Relaxed point defects in TiPIr (F-43m)

Each is one defect in a periodic cell, named by the atoms that it adds and removes. Nearby atoms may have rearranged, and its site needn't be the most stable one. Unless it was free, the lattice is the bulk crystal's, which may come from another functional.

One Ti vacancy (Ir16P16Ti15, charge -2), loosely relaxed in r2SCAN:
47
Lattice="-5.7701 5.7701 -5.7701 5.7701 5.7701 -5.7701 -5.7701 -5.7701 -5.7701" pbc="T T T"
P -2.88 2.882 -14.417
Ir -4.325 4.338 -12.983
Ti -8.66 2.865 -11.574
P -8.587 0.003 -11.538
Ti -5.72 0.004 -11.542
P -2.822 0.002 -11.539
P -0.018 2.836 -11.54
P -5.76 2.896 -11.534
Ti -2.886 2.881 -11.542
P -2.889 5.773 -11.538
Ti -0.011 5.77 -11.542
P -0.016 8.701 -11.537
Ir -10.058 1.357 -10.187
Ir -4.341 1.474 -10.07
Ir -7.221 4.301 -10.097
Ir -1.452 4.322 -10.073
Ir -4.329 7.199 -10.106
P -2.878 -2.876 -8.661
Ti -8.659 -0.027 -8.678
Ti -2.886 0.002 -8.66
P -0.017 0 -8.703
P -8.679 2.846 -8.694
Ti 0.02 2.835 -8.708
P 0.01 5.771 -8.662
Ti 2.882 5.768 -8.657
Ti 0.004 8.678 -8.681
P -5.759 0.006 -8.643
Ti -5.752 2.944 -8.603
P -2.905 2.922 -8.618
Ti -2.889 5.801 -8.636
Ir 4.243 7.273 -7.283
Ir -4.328 -1.44 -7.204
Ir -7.218 1.451 -7.243
Ir -1.452 1.472 -7.223
Ir 1.425 4.303 -7.242
Ir -1.411 7.212 -7.214
Ir -4.293 4.426 -7.118
P -2.891 0.002 -5.768
Ti -0.011 0 -5.778
P 0.011 2.878 -5.771
Ti 2.882 2.888 -5.778
Ti -2.888 2.91 -5.743
Ir -4.327 1.441 -4.345
Ir -1.409 4.331 -4.333
Ir 4.241 4.263 -4.271
Ti 0.003 2.862 -2.867
P -0.018 0.002 -2.84

One Ir vacancy (Ir15P16Ti16, charge -4, atomic moments summing to 2.4 μB), relaxed in r2SCAN:
47
Lattice="-5.7701 5.7701 -5.7701 5.7701 5.7701 -5.7701 -5.7701 -5.7701 -5.7701" pbc="T T T"
Ir -7.191 4.334 -15.866
Ti -3.22 6.026 -14.677
P -8.642 2.895 -14.403
Ti -5.769 2.886 -14.417
P -5.741 5.788 -14.437
Ir -4.326 4.322 -12.98
Ir -1.459 7.225 -12.993
P -2.875 5.764 -11.562
P -8.684 0.026 -11.512
P -5.805 2.887 -11.54
Ti -2.875 2.884 -11.549
Ti -5.772 5.75 -11.541
Ti -2.87 8.667 -11.539
Ti -11.262 0.268 -11.281
Ir -4.332 1.441 -10.101
Ir -1.43 4.325 -10.116
Ir -4.324 7.209 -10.102
Ti 0.296 2.602 -8.943
Ti -5.768 -2.874 -8.661
P -5.807 -0.001 -8.651
Ti -2.871 -0.004 -8.661
Ti -5.783 2.889 -8.654
P 2.846 2.852 -8.681
P -0.003 5.746 -8.651
Ti -2.872 5.758 -8.665
P -8.643 -2.858 -8.646
P -2.86 2.891 -8.649
P -5.773 5.765 -8.63
Ir -7.198 -4.322 -7.216
Ir -4.321 -1.437 -7.224
Ir -1.424 1.429 -7.221
Ir -4.323 4.336 -7.209
Ir 1.444 4.312 -7.231
Ir -1.454 7.201 -7.213
P -5.747 -2.896 -5.759
Ti -5.768 0.003 -5.794
P -2.874 -0.019 -5.775
P -5.771 2.911 -5.773
Ti -2.871 2.879 -5.787
P -0.001 2.888 -5.793
Ti -0.008 5.766 -5.778
P 2.903 5.765 -5.775
Ti -3.211 -3.125 -5.529
Ir -1.463 -1.453 -4.32
Ir -4.323 1.443 -4.333
Ir -1.449 4.329 -4.345
Ti -2.874 0.002 -2.878

One P vacancy (Ir16P15Ti16, charge -1, atomic moments summing to 1.6 μB), relaxed in r2SCAN:
47
Lattice="-5.7701 5.7701 -5.7701 5.7701 5.7701 -5.7701 -5.7701 -5.7701 -5.7701" pbc="T T T"
Ir -7.225 1.454 -12.993
Ir -4.325 4.332 -12.997
Ti -2.883 2.891 -11.555
P -2.896 5.787 -11.555
P -8.647 0.005 -11.535
Ti -5.783 0.015 -11.533
P -5.774 2.862 -11.537
P -0.002 2.893 -11.538
P -0.006 8.681 -11.543
Ir -7.228 -1.441 -10.09
Ir -4.304 1.447 -10.102
Ir -1.445 4.331 -10.111
Ir -7.136 4.353 -10.136
Ir -1.454 10.084 -10.101
P -2.891 -2.884 -8.655
Ti -8.664 0.045 -8.667
P -5.777 0.006 -8.682
Ti -2.883 -0.003 -8.654
Ti -5.716 2.886 -8.662
P -2.853 2.887 -8.655
Ti 0.051 2.884 -8.661
Ti 2.877 5.719 -8.657
Ti -2.882 5.772 -8.668
P 0.001 5.767 -8.663
Ti -0.001 8.654 -8.661
P 2.879 8.655 -8.655
P -0.002 0.004 -8.649
Ir -4.329 -1.449 -7.22
Ir -7.141 1.42 -7.188
Ir -1.444 1.439 -7.214
Ir -4.305 4.321 -7.223
Ir 1.378 4.39 -7.145
Ti -5.784 0.007 -5.786
P -2.896 -0.012 -5.754
Ti -0.008 -0.004 -5.771
Ti -2.883 2.878 -5.77
P -0.001 2.879 -5.771
Ti 2.875 2.89 -5.806
Ti -5.785 5.754 -5.791
P 2.894 5.766 -5.775
Ti -2.893 -2.89 -5.74
Ir -4.393 -4.393 -4.404
Ir -4.329 1.437 -4.329
Ir 1.441 1.448 -4.332
P -0.005 -0.004 -2.864
Ti -0.011 2.885 -2.89
Ir -1.459 1.437 -1.464

One P vacancy (Ir16P15Ti16, charge -2, atomic moments summing to 0.8 μB), loosely relaxed in r2SCAN:
47
Lattice="-5.7701 5.7701 -5.7701 5.7701 5.7701 -5.7701 -5.7701 -5.7701 -5.7701" pbc="T T T"
Ir -7.225 1.458 -12.988
Ir -4.32 4.344 -13.008
Ti -2.883 2.89 -11.568
P -2.881 5.797 -11.564
P -8.661 0.015 -11.526
Ti -5.792 0.021 -11.524
P -5.765 2.865 -11.546
P -0.01 2.889 -11.544
P 0.005 8.678 -11.531
Ir 1.348 1.398 -10.169
Ir -7.232 -1.431 -10.082
Ir -4.293 1.442 -10.107
Ir -7.101 4.345 -10.141
Ir -1.462 4.337 -10.117
Ir 1.446 7.196 -10.087
Ir -1.456 10.079 -10.106
P -5.773 0.003 -8.674
Ti -2.883 -0.015 -8.656
P -0.004 0.005 -8.658
Ti -8.662 0.117 -8.666
Ti -5.691 2.887 -8.66
P -2.857 2.887 -8.655
Ti 0.011 2.882 -8.661
Ti 2.876 5.652 -8.657
Ti -2.883 5.783 -8.667
P 0 5.767 -8.655
Ti 0 8.654 -8.66
P 2.877 8.656 -8.655
Ir -4.328 -1.455 -7.215
Ir -7.102 1.426 -7.18
Ir -1.462 1.431 -7.207
Ir -4.293 4.328 -7.216
Ir 1.348 4.372 -7.152
Ti -5.769 -0.007 -5.769
Ti 0.005 0.006 -5.785
Ti -2.883 2.878 -5.756
P -0.008 2.883 -5.764
Ti 2.876 2.888 -5.844
P 2.878 5.755 -5.785
Ti -2.892 -2.889 -5.706
P -2.883 -0.021 -5.746
Ir 1.44 1.454 -4.338
P 0 -0.001 -2.871
Ti -0.014 2.885 -2.891
P 2.878 2.886 -2.885
Ir -1.465 1.427 -1.474
Ti -0.024 -0.02 -0.028

One interstitial Ti atom (Ir16P16Ti17, charge -2), relaxed in r2SCAN:
49
Lattice="-5.7701 5.7701 -5.7701 5.7701 5.7701 -5.7701 -5.7701 -5.7701 -5.7701" pbc="T T T"
Ti -5.767 2.887 -14.424
Ti -2.896 5.77 -14.43
Ir -4.381 4.368 -13.034
Ti -2.95 2.967 -11.625
P -8.649 0.017 -11.52
P -5.773 2.87 -11.521
P -0.01 2.888 -11.544
Ti -5.762 5.76 -11.547
P -2.87 5.788 -11.526
P -0.014 8.636 -11.524
Ir -10.087 1.445 -10.099
Ir -4.336 1.435 -10.102
Ti -1.441 1.438 -10.103
Ir -7.213 4.324 -10.1
Ir -1.437 4.361 -10.103
Ir -4.326 7.211 -10.101
Ir -1.445 10.062 -10.103
P -5.772 0.011 -8.664
P -0.014 -0.002 -8.654
P -8.652 2.873 -8.662
Ti -5.755 2.88 -8.66
P -2.866 2.882 -8.656
Ti -2.887 5.763 -8.653
P -0.007 5.786 -8.658
P -2.875 8.639 -8.659
Ti -2.94 -0.079 -8.578
Ti 0.052 2.957 -8.581
Ir -4.272 4.279 -7.264
Ir -4.381 -1.49 -7.174
Ir -7.211 1.44 -7.215
Ir -1.44 1.439 -7.176
Ir 1.498 4.368 -7.175
Ir -1.441 7.21 -7.212
Ti -5.699 5.681 -5.858
Ti -2.893 -2.889 -5.77
Ti -5.764 -0.004 -5.778
Ti -2.889 2.89 -5.777
Ti 2.884 2.883 -5.776
Ti 0.009 5.77 -5.77
P 2.895 5.762 -5.775
P -2.872 0.008 -5.748
P -0.007 2.878 -5.749
Ir -4.326 1.439 -4.33
Ir -1.44 4.327 -4.332
Ti -2.884 -0.004 -2.886
P -0.013 0.012 -2.899
P -2.871 2.874 -2.899
Ti 0.001 2.884 -2.885
Ir -1.443 1.439 -1.473

One interstitial Ti atom (Ir16P16Ti17, charge +1, atomic moments summing to 0.8 μB), relaxed in r2SCAN:
49
Lattice="-5.7701 5.7701 -5.7701 5.7701 5.7701 -5.7701 -5.7701 -5.7701 -5.7701" pbc="T T T"
P -5.753 5.75 -14.402
Ir -4.371 4.361 -13.026
Ti -2.963 2.965 -11.627
P -8.64 0.005 -11.53
Ti -5.769 0.005 -11.534
Ti -8.653 2.875 -11.536
P -5.778 2.879 -11.532
P -2.879 5.781 -11.533
Ti -0.006 5.771 -11.536
Ti -2.876 8.647 -11.536
P -0.005 8.638 -11.53
Ir -4.32 1.436 -10.096
Ti -1.449 1.451 -10.107
Ir -7.211 4.323 -10.1
Ir -1.437 4.323 -10.098
Ir -4.326 7.209 -10.1
Ti -8.656 0.003 -8.664
P -5.78 0 -8.653
P -8.644 2.88 -8.655
Ti -5.768 2.874 -8.665
Ti -2.875 5.769 -8.664
P 0.002 5.783 -8.653
P -2.879 8.641 -8.656
Ti -0.006 8.65 -8.664
Ti -2.954 -0.079 -8.581
P -2.906 2.91 -8.63
Ti 0.074 2.954 -8.581
Ir -4.362 -1.478 -7.186
Ir -7.211 1.44 -7.216
Ir -1.443 1.442 -7.216
Ir -4.292 4.295 -7.245
Ir 1.482 4.355 -7.184
Ir -1.441 7.209 -7.214
P -5.747 -2.858 -5.795
P -2.88 0.002 -5.752
Ti -0.004 0.002 -5.771
Ti -2.877 2.877 -5.77
P -0.001 2.881 -5.752
Ti -5.694 5.689 -5.847
P 2.861 5.744 -5.797
Ir -4.331 -4.329 -4.334
Ir -4.325 1.439 -4.331
Ir -1.441 4.326 -4.331
Ir 4.328 4.327 -4.334
Ti -2.874 0.005 -2.891
P -0.002 0.003 -2.898
P -2.877 2.878 -2.893
Ti -0.006 2.875 -2.891
Ir -1.435 1.434 -1.442

One interstitial Ir atom (Ir17P16Ti16, charge +1, atomic moments summing to 1.9 μB), loosely relaxed in r2SCAN:
49
Lattice="-5.7701 5.7701 -5.7701 5.7701 5.7701 -5.7701 -5.7701 -5.7701 -5.7701" pbc="T T T"
P -2.889 2.88 -14.414
P -5.732 5.708 -14.362
Ir -1.448 1.425 -12.962
Ir -4.343 4.329 -12.993
Ir -1.449 7.21 -12.977
Ti -2.954 2.91 -11.57
P -8.646 0.001 -11.538
Ti -5.789 0.004 -11.539
P -5.794 2.889 -11.542
P -2.889 5.762 -11.534
Ti -0.009 5.765 -11.534
P -0.008 8.644 -11.535
Ti -2.884 8.655 -11.535
Ir -10.04 1.444 -10.104
Ir -4.357 1.439 -10.102
Ir -1.257 1.419 -10.07
Ir -1.445 4.306 -10.089
Ir 1.436 7.212 -10.101
P -2.89 -2.88 -8.658
Ti -8.655 -0.005 -8.655
P -8.646 2.887 -8.653
Ti -5.786 2.88 -8.663
Ti -2.879 5.765 -8.671
P -0.003 5.786 -8.653
Ti -0.007 8.661 -8.668
P -5.798 -0.005 -8.648
Ti -2.964 -0.032 -8.628
P -2.923 2.903 -8.635
Ti 0.086 2.962 -8.581
Ir -4.292 4.288 -7.259
Ir -4.356 -1.454 -7.211
Ir -1.455 1.456 -7.225
Ir 1.47 4.367 -7.182
Ir -1.448 7.214 -7.227
Ti -5.68 5.686 -5.857
Ti -2.884 -2.881 -5.779
P -5.727 -2.838 -5.815
P -2.891 0.004 -5.772
Ti -0.004 0.005 -5.781
Ti -2.883 2.875 -5.776
P -0.005 2.885 -5.755
P 2.843 5.743 -5.794
Ir 4.312 4.338 -4.35
Ir -1.448 -1.433 -4.334
Ir 1.436 1.44 -4.333
Ir -1.45 4.316 -4.33
Ti -2.879 0.012 -2.886
P -0.005 0.003 -2.897
Ti -0.011 2.871 -2.885

One interstitial Ir atom (Ir17P16Ti16, charge -1), loosely relaxed in r2SCAN:
49
Lattice="-5.7701 5.7701 -5.7701 5.7701 5.7701 -5.7701 -5.7701 -5.7701 -5.7701" pbc="T T T"
Ti -2.894 5.757 -14.416
P -5.706 5.54 -14.319
Ir -1.463 7.219 -12.969
Ir -4.262 4.258 -12.932
P -5.794 2.876 -11.555
Ti -5.761 5.762 -11.577
P -2.886 0.04 -11.535
Ti -2.893 2.807 -11.55
P -2.877 5.733 -11.531
Ti -0.024 5.75 -11.546
P -0.027 8.675 -11.542
Ir -4.445 1.429 -10.099
Ir -9.946 1.471 -10.132
Ir -1.44 4.29 -10.1
Ir -4.318 7.214 -10.132
Ir 1.396 7.218 -10.12
Ir -1.034 1.382 -9.716
P -8.636 2.894 -8.663
Ti -5.81 2.89 -8.663
P -2.934 2.852 -8.684
P -5.766 5.772 -8.719
Ti -2.888 5.752 -8.688
P -0.021 5.785 -8.676
Ti -0.013 8.671 -8.672
P -5.832 -0.009 -8.648
Ti -3 0.023 -8.623
Ti 0.146 3.02 -8.513
Ir -4.324 4.318 -7.267
Ir -1.462 7.215 -7.263
Ir -4.379 -1.458 -7.22
Ir 1.513 4.442 -7.157
Ir -1.491 1.474 -7.086
Ti -5.727 5.78 -5.877
P -5.783 -2.926 -5.804
Ti -2.886 -2.867 -5.807
P -2.907 0.007 -5.777
Ti -2.924 2.903 -5.782
P -0.012 2.889 -5.754
Ti 2.885 2.922 -5.773
P -2.888 5.777 -5.787
Ti -0.044 5.778 -5.787
Ir -1.446 -1.431 -4.361
Ir 4.283 4.354 -4.368
Ir -1.47 4.323 -4.347
Ti -2.891 0.018 -2.933
P -2.899 2.873 -2.903
Ti -0.006 2.883 -2.929
P 2.873 2.904 -2.907
Ir -1.438 1.424 -1.545

One interstitial Ir atom (Ir17P16Ti16, charge -3), loosely relaxed in r2SCAN:
49
Lattice="-5.7701 5.7701 -5.7701 5.7701 5.7701 -5.7701 -5.7701 -5.7701 -5.7701" pbc="T T T"
Ti -5.775 2.929 -14.43
Ti -2.973 5.76 -14.42
P -5.621 5.5 -14.291
Ir -1.48 7.202 -12.977
Ir -4.223 4.185 -12.844
P -8.658 0.018 -11.557
Ti -5.767 5.759 -11.604
Ti -5.819 0.013 -11.547
P -2.877 0.046 -11.536
Ti -2.815 2.786 -11.523
P -5.782 2.877 -11.547
P -2.876 5.726 -11.518
Ti -0.034 5.755 -11.538
P -0.034 8.666 -11.546
Ir -9.943 1.531 -10.189
Ir -7.254 -1.433 -10.101
Ir -4.449 1.435 -10.109
Ir -4.322 7.212 -10.144
Ir 1.388 7.23 -10.117
Ir -1.427 4.321 -10.049
Ir -1.022 1.303 -9.695
Ti -3.024 0.033 -8.651
P -8.633 2.892 -8.673
Ti -5.821 2.889 -8.668
P -2.918 2.855 -8.677
P -5.764 5.756 -8.727
Ti -2.889 5.76 -8.686
P -0.012 5.794 -8.655
P 2.874 8.639 -8.663
P -5.855 -0.01 -8.648
Ti 0.136 3.005 -8.525
Ir -4.331 4.31 -7.265
Ir -1.452 7.232 -7.271
Ir -4.389 -1.454 -7.217
Ir -1.524 1.511 -7.078
Ir 1.507 4.435 -7.149
Ti -5.72 5.794 -5.884
P -5.801 -2.94 -5.817
Ti -2.868 -2.84 -5.825
P -2.917 0.013 -5.792
Ti -2.94 2.917 -5.761
Ti 2.885 2.917 -5.78
P -0.021 2.897 -5.75
Ir -1.437 -1.418 -4.369
Ir 4.266 4.34 -4.39
Ti -2.895 0.014 -2.944
Ti -0.004 2.885 -2.945
P 2.874 2.914 -2.914
Ir -1.427 1.401 -1.599

One interstitial Ir atom (Ir17P16Ti16, charge +2, atomic moments summing to 1 μB), relaxed in r2SCAN:
49
Lattice="-5.7701 5.7701 -5.7701 5.7701 5.7701 -5.7701 -5.7701 -5.7701 -5.7701" pbc="T T T"
P -5.709 5.729 -14.38
Ir -4.352 4.345 -13.008
Ir -1.44 7.21 -12.97
Ir -1.441 1.44 -12.915
Ti -2.988 2.933 -11.593
Ti -8.638 2.885 -11.545
P -5.795 2.888 -11.542
P -2.878 5.77 -11.53
Ti -0.009 5.762 -11.529
Ti -2.873 8.658 -11.528
P -0.005 8.655 -11.529
Ir -1.441 -1.378 -10.101
Ir -10.06 1.442 -10.104
Ir -4.363 1.434 -10.107
Ir -1.446 1.443 -10.092
Ir -1.442 4.262 -10.101
Ir -4.326 7.21 -10.1
Ti -8.64 -0.002 -8.658
Ti -5.78 2.881 -8.658
Ti -2.873 5.76 -8.672
P 0 5.769 -8.658
P -2.881 8.655 -8.658
Ti -0.01 8.661 -8.672
Ti -2.984 -0.05 -8.609
P -5.795 -0.006 -8.648
P -8.627 2.89 -8.648
P -2.942 2.924 -8.611
Ti 0.1 2.928 -8.613
Ir -1.441 1.44 -7.273
Ir -4.351 -1.464 -7.2
Ir -4.302 4.303 -7.238
Ir 1.469 4.34 -7.202
Ir -1.441 7.21 -7.234
P -5.703 -2.839 -5.811
P -2.881 0.005 -5.765
Ti -0.008 0.011 -5.779
Ti -2.874 2.869 -5.779
P -0.001 2.879 -5.766
Ti -5.663 5.718 -5.823
P 2.818 5.721 -5.814
P -2.857 5.766 -5.772
Ti -0.015 5.764 -5.777
Ir -1.439 -1.429 -4.33
Ir -4.326 1.441 -4.33
Ir -1.442 4.308 -4.33
Ti -2.872 0.012 -2.881
P -0.005 0.007 -2.88
P -2.879 2.878 -2.88
Ti -0.011 2.868 -2.88

One interstitial P atom (Ir16P17Ti16, charge +1), loosely relaxed in r2SCAN:
49
Lattice="-5.7701 5.7701 -5.7701 5.7701 5.7701 -5.7701 -5.7701 -5.7701 -5.7701" pbc="T T T"
P -2.885 2.882 -14.393
Ti -2.902 5.781 -14.431
P -5.723 5.682 -14.293
Ir -7.231 1.457 -12.952
Ir -4.323 4.311 -12.956
Ir -1.465 7.209 -12.993
Ir -1.457 1.473 -12.95
P -8.688 0.008 -11.515
P -5.777 2.887 -11.518
Ti -2.891 2.921 -11.479
P -2.903 5.794 -11.534
Ti -2.905 8.628 -11.539
P -0.001 8.601 -11.534
P -1.03 1.345 -10.53
Ir -7.232 -1.442 -10.081
Ir -4.359 1.431 -10.107
Ir 1.403 1.466 -10.086
Ir -1.464 4.445 -10.08
Ir 1.457 7.21 -10.071
Ir -1.46 10.045 -10.076
Ti -5.783 -2.874 -8.658
P -5.775 0.009 -8.655
Ti -2.85 0.03 -8.687
Ti -5.775 2.868 -8.669
Ti -0.077 2.905 -8.659
P 2.856 2.882 -8.651
P -2.899 -2.882 -8.635
P -2.895 2.894 -8.646
Ti -2.901 5.793 -8.642
P -0.004 5.79 -8.63
Ti 2.892 5.779 -8.637
Ti -0.005 8.629 -8.634
Ir -4.244 4.232 -7.294
Ir -4.298 -1.399 -7.243
Ir -1.434 1.426 -7.18
Ir 1.412 4.303 -7.229
Ti -5.683 5.523 -5.861
Ti -2.881 -2.876 -5.756
P -5.698 -2.632 -5.829
P -2.88 0.008 -5.758
Ti -5.769 0.062 -5.771
Ti -2.873 2.868 -5.764
P -0.016 2.885 -5.759
P 2.744 5.679 -5.812
Ti -0.045 5.762 -5.767
Ti -0.005 -0.006 -5.729
Ir -1.456 -1.439 -4.311
Ir 1.413 1.46 -4.312
P -0.017 0.009 -2.848

One interstitial P atom (Ir16P17Ti16, charge -1), loosely relaxed in r2SCAN:
49
Lattice="-5.7701 5.7701 -5.7701 5.7701 5.7701 -5.7701 -5.7701 -5.7701 -5.7701" pbc="T T T"
Ir -7.193 4.335 -15.854
P -8.626 2.888 -14.424
P -5.769 5.746 -14.439
P -3.345 7.889 -13.676
Ir -4.291 4.288 -12.991
Ti -8.646 2.88 -11.636
Ti -5.673 5.81 -11.584
P -8.644 0 -11.537
Ti -5.778 0.039 -11.504
P -2.87 0.004 -11.534
P -5.761 2.904 -11.535
Ti -2.867 2.875 -11.528
P -2.835 5.722 -11.486
Ir -10.202 1.324 -10.221
Ir -7.07 4.414 -10.185
Ir -4.31 1.467 -10.076
Ir -1.418 4.317 -10.088
Ir -4.291 7.217 -10.064
Ti -8.643 -0.101 -8.665
Ti -2.867 0.015 -8.668
Ti -5.777 2.886 -8.654
P -2.876 2.887 -8.652
Ti -0.017 2.894 -8.653
P -5.761 5.771 -8.668
Ti 0.021 8.654 -8.658
P -5.761 0.003 -8.635
Ti -2.865 5.755 -8.647
P 0.004 5.802 -8.64
Ir -4.291 -1.448 -7.253
Ir -7.195 -4.311 -7.211
Ir -1.419 1.456 -7.229
Ir -4.309 4.307 -7.236
Ir -1.424 7.205 -7.236
Ir -7.067 1.354 -7.127
Ir 1.338 4.452 -7.096
P -5.77 -2.9 -5.793
P -2.832 0.051 -5.814
P -5.762 2.87 -5.767
Ti -2.864 2.894 -5.789
Ti -5.78 5.729 -5.813
Ti -5.674 -0.039 -5.733
P 0.006 2.9 -5.74
Ti 2.887 2.888 -5.685
Ir -4.29 1.478 -4.325
Ir -1.42 4.304 -4.342
P -3.332 -2.157 -3.623
Ti -2.884 0.086 -2.885
P -2.856 2.884 -2.882
Ti 0.022 2.884 -2.888

One interstitial P atom (Ir16P17Ti16, charge -3, atomic moments summing to 1.7 μB), loosely relaxed in r2SCAN:
49
Lattice="-5.7701 5.7701 -5.7701 5.7701 5.7701 -5.7701 -5.7701 -5.7701 -5.7701" pbc="T T T"
Ir -7.077 4.17 -15.658
P -2.874 2.934 -14.41
P -5.745 5.77 -14.372
Ti -2.873 5.797 -14.41
Ti -5.709 2.846 -14.33
Ir -4.32 4.392 -12.962
Ir -1.442 7.211 -12.95
Ir -7.208 1.432 -12.921
P -8.675 0.029 -11.508
Ti -5.739 0.026 -11.513
Ti -0.046 0.025 -11.515
P -5.741 2.915 -11.484
Ti -2.851 2.98 -11.542
P -2.878 5.799 -11.508
Ti 0.016 5.798 -11.514
Ti -2.85 8.617 -11.484
P 0.023 8.664 -11.481
P -2.37 0.778 -10.766
Ir -7.208 -1.381 -10.106
Ir 1.451 1.465 -10.073
Ir -1.443 4.384 -10.074
Ir -4.319 7.202 -10.064
Ir -4.44 1.548 -9.992
Ti -5.709 -2.79 -8.695
Ti -0.065 2.87 -8.67
P 2.866 2.869 -8.666
P -2.874 -2.874 -8.603
Ti -2.847 0.001 -8.564
P -5.741 0.052 -8.621
Ti -5.826 2.946 -8.594
P -2.905 2.956 -8.58
Ti -2.872 5.797 -8.615
P 0.026 5.774 -8.625
Ir -7.077 -4.118 -7.369
Ir 1.322 4.271 -7.268
Ir -4.317 -1.421 -7.151
Ir -1.444 1.465 -7.157
Ir -4.321 4.355 -7.184
P 3.386 5.052 -6.492
P -5.743 -2.836 -5.767
P 0.026 2.91 -5.761
Ti -2.872 -2.87 -5.743
P -2.878 0.028 -5.738
Ti 0.015 0.027 -5.743
Ti -2.873 2.925 -5.743
Ir -1.441 -1.411 -4.329
Ir -4.322 1.478 -4.339
Ti -2.852 0.059 -2.927
P 0.026 0.056 -2.872

One interstitial P atom (Ir16P17Ti16, charge -2, atomic moments summing to 0.8 μB), loosely relaxed in r2SCAN:
49
Lattice="-5.7701 5.7701 -5.7701 5.7701 5.7701 -5.7701 -5.7701 -5.7701 -5.7701" pbc="T T T"
Ir -7.194 4.33 -15.846
P -5.764 5.748 -14.451
P -3.374 7.902 -13.69
Ir -4.293 4.289 -12.988
Ti -8.652 2.869 -11.627
Ti -5.675 5.81 -11.584
P -2.857 0.016 -11.52
Ti -5.79 0.055 -11.486
P -5.765 2.908 -11.533
Ti -2.863 2.88 -11.527
P -2.835 5.722 -11.485
Ir -10.193 1.276 -10.266
Ir -7.076 4.412 -10.183
Ir -4.305 1.475 -10.068
Ir -1.412 4.32 -10.091
Ir -4.295 7.214 -10.065
Ti -8.651 -0.087 -8.673
Ti -2.863 0.016 -8.662
Ti -5.781 2.886 -8.655
P -2.853 2.887 -8.652
Ti 0.046 2.894 -8.651
P -5.766 5.771 -8.672
Ti -2.865 5.753 -8.653
P -2.856 8.656 -8.655
Ti 0.02 8.653 -8.657
P -5.766 0.005 -8.629
P 0.01 5.797 -8.622
Ti 2.878 5.84 -8.645
Ir -4.293 -1.447 -7.252
Ir -7.196 -4.305 -7.213
Ir -1.414 1.453 -7.224
Ir -4.306 4.297 -7.246
Ir -1.423 7.205 -7.24
Ir -7.08 1.359 -7.131
Ir 1.351 4.498 -7.044
P -5.764 -2.914 -5.79
P -2.834 0.053 -5.816
P -5.767 2.866 -5.768
Ti -2.865 2.889 -5.79
Ti -5.789 5.714 -5.827
P -2.863 5.756 -5.78
Ti -5.679 -0.038 -5.736
P 0.01 2.916 -5.741
Ti 2.879 2.897 -5.699
Ir -4.295 1.476 -4.327
Ir -1.423 4.301 -4.338
P -3.365 -2.158 -3.631
P -2.856 2.882 -2.883
Ti 0.02 2.885 -2.888

One interstitial P atom (Ir16P17Ti16, charge -4, atomic moments summing to 0.9 μB), loosely relaxed in r2SCAN:
49
Lattice="-5.7701 5.7701 -5.7701 5.7701 5.7701 -5.7701 -5.7701 -5.7701 -5.7701" pbc="T T T"
Ir -7.076 4.131 -15.618
P -8.649 2.886 -14.361
P -5.753 5.753 -14.375
Ti -2.877 5.802 -14.412
Ti -5.683 2.826 -14.312
Ir -4.319 4.403 -12.954
Ir -1.439 7.215 -12.953
Ir -7.212 1.427 -12.914
Ti -2.845 2.97 -11.554
P -8.691 0.029 -11.508
Ti -5.737 0.026 -11.514
Ti -0.103 0.024 -11.519
P -5.737 2.915 -11.482
P -2.875 5.798 -11.508
Ti 0.015 5.798 -11.514
Ti -2.845 8.626 -11.474
P 0.017 8.667 -11.464
P -2.358 0.768 -10.775
Ir -7.212 -1.374 -10.112
Ir 1.442 1.462 -10.077
Ir -1.441 4.379 -10.07
Ir -4.315 7.192 -10.07
Ir -4.436 1.547 -9.994
P -8.651 -2.824 -8.651
Ti -5.683 -2.772 -8.714
Ti -0.062 2.868 -8.671
P 2.864 2.867 -8.669
Ti -2.842 -0.009 -8.575
P -5.736 0.056 -8.622
Ti -5.822 2.947 -8.593
P -2.907 2.957 -8.579
Ti -2.877 5.793 -8.613
P 0.03 5.772 -8.624
Ir -7.076 -4.077 -7.408
Ir 1.326 4.272 -7.268
Ir -1.442 1.469 -7.161
Ir -4.331 4.357 -7.181
Ir -4.314 -1.414 -7.14
P 3.402 5.056 -6.484
P -5.75 -2.837 -5.782
P 0.03 2.911 -5.764
Ti -2.877 -2.872 -5.738
P -2.875 0.028 -5.738
Ti 0.015 0.028 -5.742
Ti -2.877 2.927 -5.747
Ir -1.439 -1.413 -4.325
Ir -4.319 1.47 -4.349
Ti -2.847 0.07 -2.915
P 0.019 0.073 -2.869

Ti in place of one Ir atom (Ir15P16Ti17, charge +1, atomic moments summing to 1.9 μB), loosely relaxed in r2SCAN:
48
Lattice="-5.7701 5.7701 -5.7701 5.7701 5.7701 -5.7701 -5.7701 -5.7701 -5.7701" pbc="T T T"
Ti -5.789 2.882 -14.416
P -2.905 2.886 -14.423
Ti -2.879 5.746 -14.383
Ir -4.327 4.31 -12.967
Ir -1.436 7.194 -12.96
P -8.649 0 -11.521
P -2.917 -0.004 -11.525
P -5.775 2.882 -11.523
Ti -2.907 2.883 -11.54
P -0.022 2.903 -11.526
P -2.907 5.777 -11.522
Ti -0.015 5.769 -11.538
P -0.015 8.638 -11.517
Ir -4.34 1.436 -10.095
Ir -1.483 4.35 -10.084
Ir 1.427 7.208 -10.093
P 0.005 0.024 -8.654
P 2.843 2.848 -8.683
P -0.011 5.775 -8.654
Ti -5.786 -2.887 -8.648
P -5.779 0.001 -8.649
Ti -2.9 -0.01 -8.649
Ti -5.783 2.882 -8.648
P -2.904 2.88 -8.647
Ti -0.045 2.907 -8.614
Ti -2.902 5.764 -8.649
Ti 2.871 5.765 -8.649
Ir -4.325 -1.428 -7.223
Ir -1.478 1.449 -7.187
Ir -4.356 4.301 -7.226
Ir 1.408 4.332 -7.203
Ir -1.434 7.214 -7.225
Ir 4.281 7.2 -7.235
Ti -2.858 -2.832 -5.795
Ti -0.012 -0.005 -5.768
Ti -2.901 2.877 -5.765
P -0.008 2.87 -5.751
Ti 2.866 2.874 -5.773
Ti 5.673 5.681 -5.827
Ti -0.002 5.762 -5.767
P -2.902 0.009 -5.75
Ti -4.363 -4.344 -4.382
Ir -1.43 -1.418 -4.331
Ir 1.427 1.436 -4.326
Ir -1.431 4.298 -4.317
Ir 4.275 4.285 -4.331
P -0.01 0.009 -2.879
P 2.863 2.871 -2.871
